Relaxed point defects in MgIn2P4S12 (P2)

Each is one defect in a periodic cell, named by the atoms that it adds and removes. Nearby atoms may have rearranged, and its site needn't be the most stable one. Unless it was free, the lattice is the bulk crystal's, which may come from another functional.

One In vacancy (In5Mg3P12S36, charge +1, atomic moments summing to 1.3 μB), relaxed in r2SCAN+rVV10:
56
Lattice="8.0347 0 -6.5679 0 10.5349 0 10.1914 0 6.5662" pbc="T T T"
In 8.023 3.371 -6.556
P 8.079 0 -5.408
S 6.119 0.062 -4.926
S 9.121 5.237 -4.942
S 9.07 8.876 -4.878
S 9.028 1.672 -4.83
S 5.123 1.66 -1.772
S 8.007 0.024 -1.691
S 14.093 0.015 -1.693
S 11.151 1.619 -1.698
S 8.121 3.599 -1.702
S 14.224 3.593 -1.685
S 5.061 8.866 -1.728
S 2.074 3.524 -1.648
S 4.973 5.236 -1.632
S 11.041 5.263 -1.623
S 2.078 6.92 -1.648
S 8.095 6.996 -1.61
S 14.219 6.987 -1.621
S 11.174 8.807 -1.626
S 2.054 10.509 -1.474
P 6.05 10.516 -1.176
P 2.995 5.233 -1.102
P 9.061 5.258 -1.103
P 15.182 5.251 -1.105
P 12.167 10.527 -1.112
In 6.071 3.382 -0.023
In 12.146 3.351 0.007
Mg 12.148 6.995 0.001
Mg 0.157 7.075 0.038
Mg 5.906 7.073 -0.042
In 9.094 8.909 0.021
In 15.21 8.92 -0.017
P 5.975 10.526 1.044
P 3.064 5.231 1.098
P 9.106 5.242 1.097
P 15.231 5.26 1.096
P 12.129 10.526 1.117
S 4.017 10.525 1.474
S 7.128 5.286 1.606
S 13.25 5.268 1.622
S 10.067 6.979 1.613
S 16.197 6.996 1.608
S 6.966 8.817 1.598
S 13.13 8.806 1.622
S 10.205 0.001 1.695
S 6.967 1.619 1.695
S 13.14 1.62 1.702
S 3.991 3.528 1.655
S 10.054 3.58 1.672
S 16.162 3.594 1.68
S 3.998 6.908 1.663
S 9.27 1.618 4.861
S 9.122 5.287 4.949
S 9.298 8.82 4.961
P 10.287 0.002 5.502

One In vacancy (In5Mg3P12S36, charge -1, atomic moments summing to 1.3 μB), relaxed in r2SCAN+rVV10:
56
Lattice="8.0347 0 -6.5679 0 10.5349 0 10.1914 0 6.5662" pbc="T T T"
In 8.053 3.345 -6.546
P 8.044 10.51 -5.435
S 9.122 5.24 -4.956
S 6.089 0.068 -4.915
S 9.008 1.645 -4.85
S 9.046 8.858 -4.911
S 14.108 0.016 -1.674
S 8.021 0.063 -1.657
S 5.103 1.639 -1.727
S 11.169 1.629 -1.705
S 2.073 3.533 -1.661
S 8.14 3.589 -1.691
S 14.22 3.606 -1.683
S 2.087 6.937 -1.657
S 5.062 8.852 -1.665
S 4.977 5.238 -1.621
S 11.047 5.271 -1.621
S 8.096 6.984 -1.622
S 14.226 7 -1.602
S 11.188 8.81 -1.627
P 12.183 0.002 -1.118
P 2.987 5.241 -1.107
P 9.059 5.255 -1.11
P 15.182 5.256 -1.099
P 6.064 10.503 -1.141
In 6.048 3.339 -0.03
In 12.149 3.353 -0.005
Mg 12.149 7.01 -0.004
Mg 0.167 7.091 0.023
Mg 5.902 7.086 -0.027
In 9.07 8.94 -0.026
In 15.229 8.946 0.017
P 12.114 0.001 1.11
P 3.078 5.236 1.098
P 9.114 5.25 1.09
P 15.236 5.258 1.101
P 5.989 10.514 1.079
S 3.981 3.523 1.646
S 7.14 5.273 1.6
S 13.249 5.276 1.613
S 10.074 6.99 1.594
S 16.201 6.986 1.612
S 7.01 8.797 1.605
S 13.113 8.813 1.62
S 4.091 10.474 1.608
S 10.19 0.009 1.666
S 6.999 1.622 1.691
S 13.129 1.631 1.694
S 10.073 3.597 1.673
S 16.151 3.589 1.678
S 3.983 6.929 1.658
S 9.249 1.626 4.876
S 12.17 10.503 4.945
S 9.119 5.283 4.956
S 9.261 8.804 4.955
P 10.274 10.525 5.479

One In vacancy (In5Mg3P12S36, charge -3), relaxed in r2SCAN+rVV10:
56
Lattice="8.0347 0 -6.5679 0 10.5349 0 10.1914 0 6.5662" pbc="T T T"
P 8.042 10.48 -5.452
S 9.115 5.221 -4.99
S 6.078 0.098 -4.929
S 9.006 1.62 -4.852
S 8.98 8.816 -4.886
S 14.097 0.029 -1.673
S 5.104 1.619 -1.731
S 11.157 1.64 -1.686
S 2.115 3.487 -1.663
S 8.148 3.592 -1.671
S 14.209 3.62 -1.688
S 2.108 6.917 -1.672
S 5.127 8.814 -1.692
S 8.027 0.096 -1.649
S 4.988 5.224 -1.584
S 11.048 5.284 -1.611
S 8.091 6.981 -1.624
S 14.211 7.004 -1.589
S 11.18 8.818 -1.62
P 12.18 0.009 -1.119
P 2.975 5.219 -1.107
P 9.053 5.262 -1.106
P 15.18 5.266 -1.099
P 6.064 10.479 -1.126
In 0.074 3.287 -0.015
In 5.995 3.289 0.004
In 12.147 3.364 -0.005
Mg 12.148 7.027 -0.002
Mg 0.199 7.111 -0.008
Mg 5.868 7.114 0.005
In 9.036 8.983 -0.042
In 15.259 8.983 0.033
P 5.95 0.01 1.111
P 12.115 0.01 1.11
P 3.094 5.219 1.104
P 9.115 5.27 1.092
P 15.244 5.262 1.099
S 7.095 1.622 1.621
S 7.15 5.291 1.61
S 13.249 5.286 1.606
S 10.083 7.009 1.581
S 16.206 6.983 1.613
S 7.037 8.815 1.588
S 13.117 8.82 1.614
S 10.197 0.031 1.662
S 13.137 1.641 1.677
S 3.956 3.488 1.657
S 10.089 3.626 1.684
S 16.149 3.593 1.667
S 3.961 6.918 1.667
S 4.111 10.466 1.675
S 9.167 1.618 4.935
S 9.11 5.288 4.948
S 12.148 10.46 4.876
S 9.223 8.809 4.972
P 10.311 0.005 5.444

One In vacancy (In5Mg3P12S36, charge +2, atomic moments summing to 0.7 μB), loosely relaxed in r2SCAN+rVV10:
56
Lattice="8.0347 0 -6.5679 0 10.5349 0 10.1914 0 6.5662" pbc="T T T"
In 8.005 3.362 -6.545
P 8.066 10.523 -5.4
S 6.106 0.056 -4.92
S 9.115 5.237 -4.933
S 9.06 8.865 -4.868
S 9.005 1.672 -4.832
S 5.162 1.663 -1.795
S 5.125 8.835 -1.765
S 8.021 -0.001 -1.725
S 14.1 0.042 -1.668
S 11.153 1.624 -1.703
S 2.072 3.54 -1.66
S 8.129 3.597 -1.702
S 14.206 3.607 -1.709
S 4.976 5.242 -1.642
S 11.048 5.259 -1.623
S 2.084 6.929 -1.645
S 8.106 6.994 -1.622
S 14.228 6.991 -1.635
S 11.188 8.806 -1.63
S 2.021 0.035 -1.508
P 6.064 10.506 -1.196
P 3.006 5.241 -1.101
P 9.076 5.262 -1.097
P 15.185 5.254 -1.11
P 12.166 10.531 -1.109
In 12.134 3.341 0.009
In 6.08 3.391 -0.038
Mg 12.147 6.997 0.001
Mg 0.144 7.081 0.048
Mg 5.916 7.063 -0.045
In 9.118 8.899 0.024
In 15.204 8.924 -0.007
P 6.002 10.506 1.027
P 3.048 5.229 1.1
P 9.106 5.241 1.105
P 15.204 5.262 1.09
P 12.13 10.525 1.121
S 4.063 0.103 1.549
S 7.122 5.274 1.605
S 13.227 5.259 1.614
S 10.064 6.974 1.629
S 16.179 6.985 1.62
S 6.972 8.799 1.592
S 13.123 8.805 1.629
S 10.198 0.013 1.686
S 6.957 1.622 1.694
S 13.128 1.629 1.718
S 3.983 3.522 1.656
S 10.037 3.571 1.682
S 16.129 3.589 1.678
S 4.031 6.863 1.705
S 9.279 1.621 4.853
S 9.125 5.272 4.954
S 9.283 8.809 4.962
P 10.259 10.524 5.51

One P vacancy (In6Mg3P11S36, charge +1), loosely relaxed in r2SCAN+rVV10:
56
Lattice="8.0347 0 -6.5679 0 10.5349 0 10.1914 0 6.5662" pbc="T T T"
P 8.012 0.001 -5.459
S 6.093 0.04 -4.892
S 9.031 1.637 -4.896
S 9.107 5.3 -4.929
S 8.992 8.805 -4.935
S 5.98 3.592 -4.837
S 8.333 3.598 -1.883
S 8.027 0.045 -1.652
S 14.11 0.017 -1.666
S 5.08 1.608 -1.656
S 11.159 1.612 -1.673
S 14.235 3.563 -1.682
S 11.148 5.301 -1.636
S 2.102 6.883 -1.562
S 8.155 6.984 -1.633
S 14.231 6.968 -1.604
S 5.114 8.776 -1.622
S 11.202 8.792 -1.6
S 2.122 3.481 -1.49
S 5.005 5.168 -1.459
P 9.174 5.276 -1.157
P 15.163 5.224 -1.087
P 6.102 10.497 -1.108
P 12.19 10.527 -1.096
P 3.022 5.166 -1.005
In 6.506 3.172 -0.229
In 12.203 3.303 0.002
In 18.125 3.292 0
Mg 6.101 6.986 0.012
Mg 12.178 6.999 0.035
Mg 18.206 7.003 0.005
In 3.022 8.937 0.009
In 9.133 8.939 0.005
In 15.194 8.942 0.014
P 9.172 5.192 1.053
P 15.217 5.237 1.12
P 6.028 10.503 1.124
P 12.135 10.52 1.133
S 3.067 5.191 1.234
S 7.163 5.144 1.507
S 10.093 3.529 1.627
S 13.242 5.232 1.645
S 10.065 6.935 1.624
S 3.979 6.974 1.636
S 16.165 6.974 1.635
S 7.043 8.783 1.634
S 13.129 8.79 1.646
S 7.008 1.626 1.725
S 13.157 1.607 1.718
S 4.113 10.52 1.701
S 10.209 10.526 1.7
S 9.197 1.59 4.842
S 9.226 8.777 4.946
S 12.142 10.506 4.869
S 9.111 5.232 4.963
P 10.218 10.509 5.446

One P vacancy (In6Mg3P11S36, charge -1), loosely relaxed in r2SCAN+rVV10:
56
Lattice="8.0347 0 -6.5679 0 10.5349 0 10.1914 0 6.5662" pbc="T T T"
Mg 7.992 6.828 -6.474
In 8.072 3.366 -6.313
P 8.059 10.449 -5.346
S 8.819 5.189 -4.959
S 8.986 8.674 -4.867
S 6.111 10.486 -4.84
S 9.047 1.524 -4.714
S 14.133 3.63 -1.78
S 5.044 5.333 -1.797
S 8.013 0.072 -1.65
S 5.055 1.65 -1.683
S 11.173 1.64 -1.703
S 8.182 3.578 -1.72
S 11.076 5.257 -1.703
S 8.179 7.009 -1.67
S 14.199 7.015 -1.651
S 14.129 0.042 -1.65
S 5.111 8.832 -1.624
S 11.189 8.84 -1.648
S 2.002 10.437 -1.572
S 2.247 3.453 -1.491
S 2.13 6.811 -1.407
P 15.129 5.249 -1.154
P 9.113 5.25 -1.173
P 6.081 0.03 -1.105
P 12.198 0.021 -1.116
P 3.186 5.104 -0.966
In 6.106 3.469 -0.123
Mg 6.159 7.034 -0.102
Mg 12.151 7.011 -0.079
In 12.174 3.349 -0.016
In 15.203 8.912 0.008
In 9.121 8.972 -0.015
In 3.046 8.745 0.108
P 9.185 5.249 1.037
P 6.021 0.036 1.117
P 12.112 0.013 1.112
S 3.742 4.846 1.114
P 15.13 5.2 1.055
S 15.904 3.472 1.618
S 10.095 3.587 1.64
S 7.222 5.322 1.564
S 13.143 5.281 1.551
S 4.301 6.772 1.575
S 10.126 6.997 1.551
S 16.043 6.952 1.601
S 13.082 8.807 1.605
S 7.074 8.871 1.62
S 10.187 0.053 1.669
S 13.155 1.62 1.683
S 6.902 1.74 1.708
S 4.105 10.458 1.706
S 9.043 5.234 4.889
S 9.32 1.656 5.033
S 9.271 8.792 5.008
P 10.276 10.503 5.566

One P vacancy (In6Mg3P11S36, charge -3), loosely relaxed in r2SCAN+rVV10:
56
Lattice="8.0347 0 -6.5679 0 10.5349 0 10.1914 0 6.5662" pbc="T T T"
P 8.005 10.507 -5.377
S 9.228 5.263 -5.181
S 6.045 0.02 -4.893
S 8.942 8.78 -4.87
S 8.991 1.585 -4.744
S 5.122 1.586 -1.833
S 8.067 0.021 -1.679
S 14.104 0.039 -1.672
S 11.167 1.641 -1.698
S 14.157 3.629 -1.721
S 5.173 8.78 -1.709
S 1.961 0.079 -1.577
S 8.17 3.573 -1.64
S 11.062 5.276 -1.619
S 8.137 6.968 -1.597
S 14.171 7.015 -1.605
S 11.197 8.822 -1.628
S 2.153 3.736 -1.381
S 4.882 5.261 -1.39
S 2.126 6.88 -1.367
P 6.107 10.508 -1.198
P 12.182 0.016 -1.117
P 9.084 5.229 -1.081
P 15.153 5.264 -1.133
In 5.867 3.367 -0.058
In 12.149 3.386 -0.005
P 3.038 5.222 -0.001
Mg 0.067 6.947 -0.013
Mg 6.009 6.948 0.004
Mg 12.152 7.004 -0.002
In 3.038 8.776 -0.009
In 9.076 8.923 -0.005
In 15.221 8.924 0
In 0.206 3.367 0.056
P 6.028 0.031 1.028
P 12.119 0.017 1.109
P 15.217 5.229 1.074
P 9.148 5.266 1.126
S 3.921 3.739 1.382
S 3.948 6.88 1.356
S 4.111 0.08 1.564
S 7.081 1.643 1.57
S 16.132 3.574 1.635
S 13.239 5.276 1.614
S 10.129 7.018 1.598
S 16.164 6.969 1.586
S 7.01 8.828 1.585
S 13.105 8.824 1.626
S 10.196 0.041 1.661
S 13.135 1.643 1.686
S 10.145 3.634 1.717
S 7.215 5.286 1.681
S 9.051 5.281 4.879
S 9.183 1.644 4.992
S 9.252 8.828 4.979
P 10.237 0.031 5.53

One P vacancy (In6Mg3P11S36, charge -5), loosely relaxed in r2SCAN+rVV10:
56
Lattice="8.0347 0 -6.5679 0 10.5349 0 10.1914 0 6.5662" pbc="T T T"
P 7.997 10.484 -5.358
S 9.05 5.225 -5.075
S 6.034 0.031 -4.868
S 8.909 8.755 -4.847
S 8.977 1.558 -4.707
S 5.128 1.564 -1.869
S 8.072 0.034 -1.709
S 14.093 0.037 -1.685
S 11.157 1.651 -1.694
S 14.144 3.636 -1.715
S 5.206 8.756 -1.733
S 8.259 3.535 -1.601
S 11.084 5.305 -1.613
S 8.142 6.959 -1.585
S 14.156 7.018 -1.606
S 11.192 8.836 -1.633
S 1.946 0.13 -1.499
S 2.151 3.618 -1.462
S 5.058 5.229 -1.492
P 6.111 10.489 -1.22
P 12.178 0.027 -1.127
P 9.1 5.228 -1.079
P 15.146 5.273 -1.127
In 5.803 3.353 -0.075
Mg 0.152 6.902 -0.065
In 12.146 3.413 -0.002
P 3.039 5.059 0.01
Mg 12.152 7.03 -0.003
In 3.037 8.578 -0.015
In 9.063 8.937 -0.019
In 15.239 8.93 0.008
In 0.269 3.35 0.071
Mg 5.927 6.908 0.059
P 6.029 0.045 1.003
P 12.125 0.034 1.101
P 15.201 5.227 1.083
P 9.156 5.285 1.13
S 4.117 0.129 1.477
S 7.116 1.65 1.516
S 3.934 3.636 1.479
S 16.048 3.543 1.619
S 13.216 5.306 1.612
S 10.149 7.029 1.601
S 16.161 6.962 1.575
S 4.109 7.128 1.629
S 13.108 8.845 1.62
S 7.049 8.853 1.565
S 10.21 0.063 1.658
S 13.162 1.652 1.662
S 10.157 3.647 1.721
S 7.241 5.294 1.704
S 9.027 5.281 4.867
S 12.151 7.124 4.919
S 9.138 1.646 5.049
S 9.217 8.845 4.993
P 10.23 0.042 5.553

One P vacancy (In6Mg3P11S36, charge -2, atomic moments summing to 0.6 μB), relaxed in r2SCAN+rVV10:
56
Lattice="8.0347 0 -6.5679 0 10.5349 0 10.1914 0 6.5662" pbc="T T T"
In 8.144 3.388 -6.424
P 8.007 10.511 -5.376
S 9.225 5.293 -5.183
S 6.053 0.013 -4.888
S 8.962 8.781 -4.88
S 8.982 1.589 -4.723
S 5.13 1.587 -1.855
S 8.058 0.011 -1.687
S 14.106 0.04 -1.678
S 11.165 1.64 -1.7
S 8.2 3.576 -1.688
S 14.172 3.617 -1.711
S 5.151 8.779 -1.697
S 1.973 0.058 -1.585
S 11.078 5.277 -1.621
S 8.149 6.975 -1.612
S 14.19 7.005 -1.609
S 11.198 8.822 -1.631
S 4.885 5.293 -1.391
S 2.119 6.83 -1.372
S 2.258 3.629 -1.214
P 6.104 10.509 -1.2
P 12.184 0.017 -1.118
P 9.098 5.239 -1.099
P 15.153 5.254 -1.115
In 5.964 3.386 -0.153
In 12.149 3.371 -0.002
P 3.038 5.298 -0.003
Mg 0.035 6.974 0
Mg 6.041 6.973 -0.007
Mg 12.152 7.013 -0.001
In 3.038 8.79 -0.008
In 9.087 8.931 -0.004
In 15.21 8.934 -0.004
P 6.023 0.042 1.026
P 12.115 0.018 1.111
P 15.204 5.241 1.094
P 9.146 5.255 1.112
S 3.818 3.631 1.208
S 3.956 6.83 1.362
S 4.101 0.059 1.574
S 7.04 1.679 1.57
S 7.199 5.28 1.647
S 13.224 5.279 1.618
S 10.109 7.008 1.602
S 16.154 6.978 1.603
S 7.01 8.849 1.592
S 13.104 8.825 1.627
S 10.192 0.039 1.669
S 13.135 1.641 1.692
S 10.129 3.62 1.71
S 16.103 3.579 1.684
S 9.066 5.278 4.914
S 9.227 1.679 4.988
S 9.253 8.849 4.972
P 10.244 0.042 5.533

One P vacancy (In6Mg3P11S36, charge -4, atomic moments summing to 0.6 μB), loosely relaxed in r2SCAN+rVV10:
56
Lattice="8.0347 0 -6.5679 0 10.5349 0 10.1914 0 6.5662" pbc="T T T"
P 8.002 10.497 -5.367
S 9.151 5.253 -5.119
S 6.038 0.027 -4.89
S 8.926 8.772 -4.854
S 8.985 1.571 -4.721
S 5.123 1.575 -1.852
S 8.071 0.029 -1.683
S 14.098 0.041 -1.663
S 11.16 1.65 -1.695
S 14.154 3.638 -1.714
S 5.188 8.772 -1.724
S 8.202 3.557 -1.62
S 11.072 5.287 -1.623
S 8.141 6.965 -1.588
S 14.165 7.02 -1.603
S 11.191 8.828 -1.626
S 1.954 0.089 -1.54
S 2.044 6.975 -1.508
S 2.15 3.676 -1.442
S 4.957 5.251 -1.448
P 6.107 10.501 -1.208
P 12.175 0.023 -1.122
P 9.091 5.227 -1.081
P 15.157 5.273 -1.131
In 5.812 3.368 -0.069
In 12.147 3.403 -0.004
P 3.04 5.143 0.006
Mg 0.11 6.926 -0.034
Mg 5.968 6.928 0.025
Mg 12.152 7.011 -0.004
In 3.036 8.672 -0.015
In 9.064 8.926 -0.008
In 15.237 8.924 0.001
In 0.261 3.368 0.07
P 6.031 0.039 1.017
P 12.128 0.027 1.106
P 15.21 5.228 1.077
P 9.143 5.278 1.127
S 4.114 0.086 1.523
S 7.098 1.652 1.541
S 3.931 3.688 1.456
S 4.024 6.976 1.487
S 10.204 0.054 1.648
S 16.101 3.561 1.623
S 13.229 5.288 1.616
S 10.138 7.025 1.594
S 16.164 6.966 1.577
S 7.025 8.838 1.576
S 13.11 8.832 1.618
S 13.15 1.652 1.672
S 10.146 3.642 1.713
S 7.223 5.294 1.697
S 9.044 5.287 4.868
S 9.163 1.652 5.022
S 9.239 8.836 4.985
P 10.23 0.039 5.541

One S vacancy (In6Mg3P12S35, charge +2), loosely relaxed in r2SCAN+rVV10:
56
Lattice="8.0347 0 -6.5679 0 10.5349 0 10.1914 0 6.5662" pbc="T T T"
P 8.016 0.035 -5.552
S 9.065 8.843 -5.103
S 9.043 1.669 -5.003
S 6.126 0.027 -4.908
S 5.992 3.628 -4.827
S 9.064 5.333 -4.702
S 8.322 3.596 -1.859
S 14.086 0.027 -1.713
S 8.021 0.069 -1.653
S 11.146 1.624 -1.719
S 14.23 3.584 -1.687
S 5.041 1.594 -1.631
S 11.138 5.3 -1.607
S 2.067 6.951 -1.585
S 8.15 6.986 -1.613
S 14.218 6.987 -1.61
S 5.136 8.76 -1.643
S 11.193 8.792 -1.607
S 2.102 3.54 -1.403
S 4.984 5.208 -1.397
P 12.17 0.008 -1.127
P 15.146 5.246 -1.09
P 9.164 5.276 -1.123
P 6.105 10.502 -1.112
P 3.005 5.231 -0.949
In 2.967 9.191 -0.304
In 6.489 3.172 -0.209
In 17.998 3.262 -0.079
Mg 18.13 7.069 -0.062
In 12.177 3.312 -0.014
In 9.159 8.943 -0.008
In 15.164 8.984 -0.02
Mg 6.14 6.994 0.051
Mg 12.173 7.011 0.053
P 12.135 0.019 1.102
P 9.179 5.186 1.085
P 15.211 5.269 1.12
P 6.021 10.451 1.124
P 2.821 5.698 1.208
S 7.166 5.125 1.535
S 10.098 3.519 1.646
S 10.067 6.936 1.645
S 16.169 7.016 1.613
S 7.108 8.788 1.639
S 13.128 8.827 1.635
S 10.206 0.034 1.66
S 13.185 1.632 1.665
S 13.247 5.256 1.658
S 4.099 10.225 1.709
S 6.841 1.638 1.78
S 4.122 6.937 1.928
S 12.032 0.185 4.684
S 9.035 1.615 4.785
S 9.192 8.813 4.858
S 9.108 5.259 4.96
P 10.127 0.034 5.346

One S vacancy (In6Mg3P12S35, charge -2), loosely relaxed in r2SCAN+rVV10:
56
Lattice="8.0347 0 -6.5679 0 10.5349 0 10.1914 0 6.5662" pbc="T T T"
In 8.076 3.426 -6.531
P 8.042 0.035 -5.445
S 9.013 5.344 -4.989
S 9.023 8.846 -4.951
S 6.106 0.038 -4.91
S 9.02 1.675 -4.836
S 5.149 1.509 -1.839
S 14.097 0.05 -1.726
S 11.153 1.641 -1.725
S 14.183 3.624 -1.722
S 4.865 5.358 -1.749
S 11.19 8.825 -1.655
S 8.069 10.444 -1.705
S 2.044 3.61 -1.631
S 11.055 5.235 -1.621
S 8.158 6.94 -1.599
S 1.977 6.998 -1.559
S 14.203 7.023 -1.642
S 5.162 8.706 -1.645
S 8.075 3.56 -1.547
P 12.174 0.016 -1.151
P 6.124 10.477 -1.171
P 9.052 5.171 -1.071
P 15.144 5.271 -1.14
P 2.994 5.279 -1.014
Mg 12.16 7.017 -0.069
In 12.1 3.369 -0.015
Mg 6.059 6.845 -0.042
Mg 18.214 7.041 0.005
In 3.114 8.888 -0.025
In 9.086 8.892 0.039
In 15.195 8.997 -0.041
In 5.537 3.22 0.416
P 12.138 0.026 1.075
P 9.172 5.29 1.133
P 15.202 5.271 1.065
P 6.142 10.474 1.071
P 3.059 5.143 1.214
S 4.19 0.08 1.587
S 10.22 0.076 1.637
S 13.172 1.651 1.632
S 13.231 5.3 1.582
S 4.01 6.97 1.584
S 10.215 7.029 1.573
S 16.135 7.025 1.57
S 6.99 8.66 1.577
S 13.138 8.838 1.586
S 7.276 1.415 1.703
S 16.125 3.612 1.65
S 10.16 3.654 1.746
S 7.27 5.364 1.74
S 12.175 0.07 4.914
S 9.213 1.678 4.92
S 9.077 5.303 4.919
S 9.245 8.867 4.937
P 10.254 0.056 5.464

One S vacancy (In6Mg3P12S35, charge -4), relaxed in r2SCAN+rVV10:
56
Lattice="8.0347 0 -6.5679 0 10.5349 0 10.1914 0 6.5662" pbc="T T T"
In 8.05 3.494 -6.552
Mg 8.053 7.106 -6.506
P 8.038 0.078 -5.44
S 9.039 5.394 -4.952
S 6.097 0.089 -4.926
S 9.014 1.728 -4.857
S 9.056 8.911 -4.921
S 11.039 1.277 -2.079
S 5.188 1.579 -1.84
S 14.387 3.633 -1.826
S 8.083 10.475 -1.751
S 10.914 5.266 -1.705
S 4.877 5.403 -1.701
S 5.131 8.781 -1.674
S 14.1 10.512 -1.733
S 2.096 3.633 -1.559
S 8.06 6.961 -1.582
S 14.235 6.994 -1.647
S 11.251 8.614 -1.631
S 7.974 3.593 -1.505
S 2 7.034 -1.522
P 15.216 5.26 -1.171
P 12.14 10.435 -1.229
P 6.147 10.527 -1.205
P 8.996 5.195 -1.035
P 3.016 5.325 -0.956
Mg 12.137 6.804 -0.087
In 12.002 3.107 0.007
Mg 6.028 6.957 -0.05
In 9.144 8.865 -0.042
In 3.119 8.972 -0.014
In 15.155 8.955 -0.003
In 5.553 3.286 0.454
P 15.211 5.299 1.047
P 6.183 10.529 1.026
P 12.198 10.45 1.066
P 9.06 5.298 1.195
P 3.083 5.227 1.28
S 13.054 8.614 1.486
S 7.017 8.731 1.545
S 10.249 0.05 1.567
S 4.234 0.145 1.554
S 13.298 5.295 1.624
S 10.164 7.016 1.568
S 4 7.084 1.596
S 16.194 7.053 1.574
S 7.318 1.473 1.651
S 16.181 3.658 1.654
S 7.12 5.505 1.704
S 13.361 1.255 1.892
S 9.897 3.718 1.978
S 12.166 0.089 4.914
S 9.218 1.695 4.902
S 9.186 5.426 4.984
S 9.259 8.888 4.96
P 10.247 0.08 5.477

One S vacancy (In6Mg3P12S35, charge +1, atomic moments summing to 0.6 μB), loosely relaxed in r2SCAN+rVV10:
56
Lattice="8.0347 0 -6.5679 0 10.5349 0 10.1914 0 6.5662" pbc="T T T"
P 8.013 0.015 -5.477
S 9.005 8.812 -4.975
S 6.098 0.028 -4.891
S 9.026 1.647 -4.893
S 9.025 5.321 -4.874
S 8.314 3.609 -1.869
S 14.096 0.049 -1.687
S 8.014 0.07 -1.665
S 5.049 1.611 -1.686
S 11.147 1.639 -1.701
S 14.214 3.599 -1.708
S 11.122 5.325 -1.642
S 2.093 6.92 -1.579
S 8.125 7 -1.626
S 14.213 6.998 -1.619
S 5.125 8.777 -1.634
S 11.195 8.814 -1.62
S 2.067 3.533 -1.538
S 4.993 5.197 -1.46
P 9.148 5.295 -1.153
P 12.175 0.02 -1.118
P 15.149 5.254 -1.103
P 6.09 10.518 -1.124
P 3.002 5.182 -0.951
In 6.431 3.228 -0.259
In 3.001 8.965 -0.087
In 12.188 3.333 -0.019
In 18.137 3.33 0.011
Mg 12.167 7.025 0.025
In 9.127 8.953 -0.019
In 15.181 8.969 -0.014
Mg 6.077 7 0.056
P 12.123 0.019 1.112
P 9.163 5.211 1.056
P 15.203 5.251 1.105
P 6.012 10.522 1.106
P 2.972 5.341 1.258
S 7.159 5.16 1.528
S 10.093 3.552 1.625
S 13.23 5.261 1.63
S 10.057 6.962 1.614
S 16.155 6.992 1.616
S 7.06 8.833 1.633
S 13.121 8.826 1.628
S 10.196 0.018 1.676
S 13.151 1.637 1.691
S 6.923 1.683 1.712
S 16.131 3.59 1.704
S 3.994 7.038 1.704
S 4.092 10.477 1.68
S 12.118 0.046 4.839
S 9.16 1.632 4.857
S 9.096 5.259 4.945
S 9.217 8.817 4.919
P 10.197 0.019 5.428
Mg 10.15 7.032 6.534

One S vacancy (In6Mg3P12S35, charge -3, atomic moments summing to 0.7 μB), loosely relaxed in r2SCAN+rVV10:
56
Lattice="8.0347 0 -6.5679 0 10.5349 0 10.1914 0 6.5662" pbc="T T T"
In 8.061 3.465 -6.537
Mg 8.044 7.081 -6.539
P 8.036 0.061 -5.444
S 9.03 5.379 -4.97
S 6.097 0.066 -4.923
S 9.039 8.886 -4.935
S 9.012 1.702 -4.838
S 5.171 1.544 -1.852
S 11.126 1.475 -1.836
S 14.291 3.619 -1.768
S 10.973 5.251 -1.675
S 4.874 5.393 -1.717
S 5.147 8.75 -1.654
S 11.214 8.7 -1.665
S 8.078 10.463 -1.734
S 14.101 10.51 -1.736
S 2.074 3.631 -1.585
S 8.095 6.953 -1.593
S 14.222 6.994 -1.641
S 8.017 3.58 -1.539
S 1.99 7.025 -1.545
P 15.184 5.252 -1.151
P 6.138 10.508 -1.191
P 12.165 10.459 -1.181
P 9.018 5.184 -1.061
P 3.007 5.315 -0.981
Mg 12.149 6.899 -0.079
In 12.056 3.257 0.003
Mg 6.041 6.908 -0.033
In 3.114 8.946 -0.019
In 9.111 8.866 -0.015
In 15.182 8.952 -0.015
In 5.533 3.259 0.432
P 6.166 10.512 1.049
P 15.21 5.289 1.062
P 12.158 10.466 1.063
P 3.075 5.207 1.25
P 9.109 5.282 1.156
S 10.23 0.033 1.605
S 4.213 0.125 1.574
S 13.275 5.312 1.619
S 4.004 7.05 1.597
S 10.182 7.01 1.563
S 16.183 7.04 1.575
S 7.005 8.704 1.563
S 13.102 8.702 1.558
S 7.302 1.453 1.673
S 13.233 1.463 1.701
S 16.157 3.64 1.662
S 7.188 5.43 1.727
S 10.025 3.668 1.844
S 12.17 0.093 4.912
S 9.215 1.692 4.907
S 9.255 8.88 4.941
S 9.14 5.366 4.954
P 10.247 0.073 5.468

One interstitial Mg atom (In6Mg4P12S36, charge +2), relaxed in r2SCAN+rVV10:
58
Lattice="8.0347 0 -6.5679 0 10.5349 0 10.1914 0 6.5662" pbc="T T T"
P 7.985 10.469 -5.464
S 9.01 1.554 -4.878
S 9.064 5.206 -4.939
S 8.977 8.743 -4.939
S 6.058 10.488 -4.899
S 5.083 1.513 -1.735
S 14.272 3.515 -1.729
S 14.041 10.507 -1.688
S 11.154 1.574 -1.64
S 8.071 3.418 -1.635
S 11.043 5.096 -1.625
S 4.946 5.194 -1.604
S 8.093 6.796 -1.609
S 2.037 6.916 -1.629
S 14.19 6.92 -1.631
S 5.117 8.701 -1.634
S 11.105 8.709 -1.625
S 8.049 10.334 -1.608
P 9.084 5.115 -1.087
P 2.951 5.172 -1.093
P 15.177 5.201 -1.117
P 6.065 10.424 -1.109
P 12.143 10.371 -1.108
In 9.088 1.599 0.008
In 18.201 3.244 -0.01
In 5.766 3.288 0
In 12.406 3.3 0.005
Mg 12.125 6.916 -0.036
Mg 18.205 6.951 -0.007
Mg 9.085 8.582 0.006
In 2.991 8.865 -0.003
In 15.189 8.869 -0.016
Mg 6.049 6.908 0.057
P 9.092 5.118 1.108
P 2.998 5.2 1.117
P 15.232 5.178 1.092
P 6.03 10.369 1.11
P 12.118 10.429 1.109
S 7.012 1.573 1.649
S 10.111 3.422 1.649
S 7.131 5.092 1.637
S 13.239 5.2 1.611
S 10.081 6.796 1.634
S 3.98 6.922 1.63
S 16.146 6.925 1.616
S 7.077 8.71 1.631
S 13.068 8.707 1.634
S 10.133 10.342 1.62
S 13.094 1.523 1.732
S 3.906 3.52 1.741
S 16.141 3.509 1.674
S 4.13 10.504 1.681
S 9.17 1.552 4.853
S 12.238 3.501 4.889
S 9.11 5.205 4.932
S 9.201 8.739 4.921
S 12.122 10.481 4.875
P 10.194 10.467 5.442
